Relaxed surfaces of Sc2MgAl5 (P4/mmm)

Miller indices refer to the conventional cell with roughly a = 4.2 Å, c = 8.3 Å. A slab's termination, or an adsorbate's site, needn't be the most stable one. Unless it was free, the lattice is the bulk crystal's, which may come from another functional.

A (112) slab (25 Al, 5 Mg and 10 Sc atoms), relaxed in r2SCAN+rVV10:
40
Lattice="5.8499 0 0 0 10.1397 0 0 0 24.4875" pbc="T T F"
Mg 2.925 6.818 7.143
Al 0 1.698 7.416
Al 1.423 4.143 7.35
Al 4.427 4.143 7.35
Al 1.455 9.318 7.448
Al 4.395 9.318 7.448
Sc 2.925 1.659 7.531
Sc 0 6.79 7.506
Al 1.436 2.534 9.82
Al 4.414 2.534 9.82
Mg 0 5.064 9.828
Sc 2.925 5.122 9.78
Al 1.479 7.672 9.83
Al 4.371 7.672 9.83
Sc 0 0.028 9.928
Al 2.925 10.131 9.856
Sc 0 3.39 12.244
Mg 2.925 3.39 12.244
Al 1.466 5.952 12.224
Al 4.384 5.952 12.224
Al 0 8.46 12.244
Sc 2.925 8.46 12.244
Al 1.466 0.828 12.263
Al 4.384 0.828 12.263
Sc 0 6.752 14.56
Al 2.925 6.788 14.631
Mg 0 1.716 14.66
Sc 2.925 1.657 14.707
Al 1.436 4.245 14.668
Al 4.414 4.245 14.668
Al 1.479 9.247 14.657
Al 4.371 9.247 14.657
Sc 2.925 5.12 16.956
Al 1.455 7.601 17.04
Al 4.395 7.601 17.04
Sc 0 10.129 16.981
Al 1.423 2.637 17.137
Al 4.427 2.637 17.137
Al 0 5.081 17.071
Mg 2.925 10.101 17.344

A (100) slab (15 Al, 3 Mg and 6 Sc atoms), relaxed in r2SCAN+rVV10 with the first 8 atoms held:
24
Lattice="4.1365 0 0 0 8.282 0 0 0 25.2413" pbc="T T F"
Mg 2.068 0 11.587
Al 0 2.097 11.587
Al 2.068 4.141 11.587
Al 0 6.185 11.587
Sc 0 0 13.655
Al 2.068 2.097 13.655
Sc 0 4.141 13.655
Al 2.068 6.185 13.655
Mg 2.068 0 7.128
Al 0 2.247 7.465
Al 2.068 4.141 7.478
Al 0 6.035 7.465
Sc 0 0 9.4
Al 2.068 2.1 9.439
Al 2.068 6.182 9.439
Sc 0 4.141 9.606
Mg 2.068 0 15.762
Al 0 2.092 15.774
Al 2.068 4.141 15.756
Al 0 6.19 15.774
Al 2.068 2.099 17.728
Al 2.068 6.183 17.728
Sc 0 4.141 17.831
Sc 0 0 17.908

A (113) slab (60 Al, 12 Mg and 24 Sc atoms), relaxed in r2SCAN+rVV10:
96
Lattice="5.8499 0 0 0 24.1322 0 0 0 26.946" pbc="T T F"
Sc 0 2.767 7.507
Al 2.925 3.046 7.5
Al 1.469 5.303 7.871
Al 4.381 5.303 7.871
Al 1.349 17.403 8.009
Al 4.501 17.403 8.009
Mg 2.925 20.002 8.141
Mg 0 7.958 8.163
Sc 0 19.922 8.513
Sc 2.925 7.856 8.556
Al 1.474 10.338 8.948
Al 4.376 10.338 8.948
Al 1.461 22.389 8.905
Al 4.389 22.389 8.905
Al 0 0.652 9.423
Sc 2.925 0.752 9.38
Al 2.925 12.836 9.443
Sc 0 12.762 9.519
Al 1.461 15.236 9.777
Al 4.388 15.236 9.777
Al 1.48 3.203 9.929
Al 4.37 3.203 9.929
Sc 0 5.776 10.439
Sc 2.925 17.8 10.356
Mg 2.925 5.678 10.462
Mg 0 17.736 10.509
Al 1.495 20.295 10.935
Al 4.355 20.295 10.935
Al 1.445 8.247 10.99
Al 4.405 8.247 10.99
Al 2.925 22.731 11.421
Al 0 10.647 11.477
Sc 0 22.71 11.497
Sc 2.925 10.668 11.556
Al 1.46 1.053 11.911
Al 4.39 1.053 11.911
Al 1.46 13.109 11.968
Al 4.39 13.109 11.968
Mg 2.925 15.611 12.339
Mg 0 3.584 12.45
Sc 2.925 3.558 12.507
Sc 0 15.585 12.498
Al 1.457 6.084 12.997
Al 4.393 6.084 12.997
Al 1.48 18.117 12.952
Al 4.37 18.117 12.952
Al 0 20.578 13.44
Sc 2.925 20.585 13.445
Sc 0 8.535 13.501
Al 2.925 8.542 13.506
Al 1.468 23.036 13.949
Al 4.382 23.036 13.949
Al 1.445 11.003 13.994
Al 4.405 11.003 13.994
Sc 0 1.43 14.439
Sc 2.925 13.535 14.448
Mg 2.925 1.403 14.496
Mg 0 13.51 14.607
Al 1.465 3.935 15.035
Al 4.385 3.935 15.035
Al 1.465 16.011 14.978
Al 4.385 16.011 14.978
Sc 2.925 6.41 15.449
Sc 0 18.452 15.39
Al 0 6.389 15.525
Al 2.925 18.473 15.469
Al 1.43 8.825 16.011
Al 4.42 8.825 16.011
Al 1.48 20.873 15.956
Al 4.37 20.873 15.956
Mg 2.925 11.384 16.437
Sc 2.925 23.345 16.507
Mg 0 23.442 16.484
Sc 0 11.32 16.59
Al 1.445 1.785 17.017
Al 4.405 1.785 17.017
Al 1.463 13.884 17.169
Al 4.386 13.884 17.169
Sc 2.925 16.358 17.427
Al 2.925 4.336 17.523
Al 0 16.284 17.503
Sc 0 4.236 17.566
Al 1.464 6.731 18.041
Al 4.386 6.731 18.041
Al 1.451 18.782 17.998
Al 4.399 18.782 17.998
Sc 2.925 9.198 18.433
Sc 0 21.265 18.39
Mg 0 9.118 18.805
Mg 2.925 21.162 18.783
Al 1.576 11.717 18.937
Al 4.274 11.717 18.937
Al 1.456 23.817 19.075
Al 4.394 23.817 19.075
Al 0 1.942 19.446
Sc 2.925 2.221 19.439

A (111) slab (40 Al, 8 Mg and 16 Sc atoms), relaxed in r2SCAN+rVV10:
64
Lattice="5.8499 0 0 0 17.5668 0 0 0 25.9321" pbc="T T F"
Al 2.925 3.784 7.531
Sc 0 3.911 7.507
Al 1.457 1.5 8.183
Al 4.393 1.5 8.183
Al 1.462 10.132 8.255
Al 4.388 10.132 8.255
Mg 2.925 7.673 8.406
Mg 0 16.594 8.489
Sc 0 7.747 8.862
Sc 2.925 16.673 8.945
Al 1.478 5.296 9.484
Al 4.372 5.296 9.484
Al 1.512 14.1 9.451
Al 4.338 14.1 9.451
Al 2.925 11.736 9.956
Sc 0 11.709 10.229
Al 0 2.919 10.251
Sc 2.925 2.929 10.377
Al 1.429 0.551 10.918
Al 4.421 0.551 10.918
Al 1.474 9.281 10.862
Al 4.376 9.281 10.862
Sc 2.925 6.842 11.483
Sc 0 15.65 11.478
Mg 0 6.806 11.625
Mg 2.925 15.625 11.651
Al 1.484 13.173 12.225
Al 4.366 13.173 12.225
Al 1.447 4.386 12.306
Al 4.403 4.386 12.306
Sc 2.925 10.742 12.897
Al 0 10.75 12.897
Al 2.925 1.946 13.035
Sc 0 1.955 13.035
Al 1.478 8.311 13.626
Al 4.372 8.311 13.626
Al 1.441 17.09 13.708
Al 4.409 17.09 13.708
Mg 2.925 5.891 14.307
Mg 0 14.638 14.281
Sc 0 5.855 14.449
Sc 2.925 14.613 14.454
Al 1.496 12.146 15.014
Al 4.354 12.146 15.014
Al 1.451 3.415 15.07
Al 4.399 3.415 15.07
Sc 0 9.768 15.555
Sc 2.925 0.987 15.703
Al 2.925 9.777 15.681
Al 0 0.961 15.977
Al 1.447 7.4 16.448
Al 4.403 7.4 16.448
Al 1.413 16.163 16.481
Al 4.437 16.163 16.481
Sc 0 13.59 16.987
Sc 2.925 4.949 17.07
Mg 2.925 13.67 17.444
Mg 0 5.023 17.527
Al 1.463 2.564 17.677
Al 4.387 2.564 17.677
Al 1.468 11.196 17.749
Al 4.382 11.196 17.749
Sc 2.925 8.785 18.425
Al 0 8.913 18.401
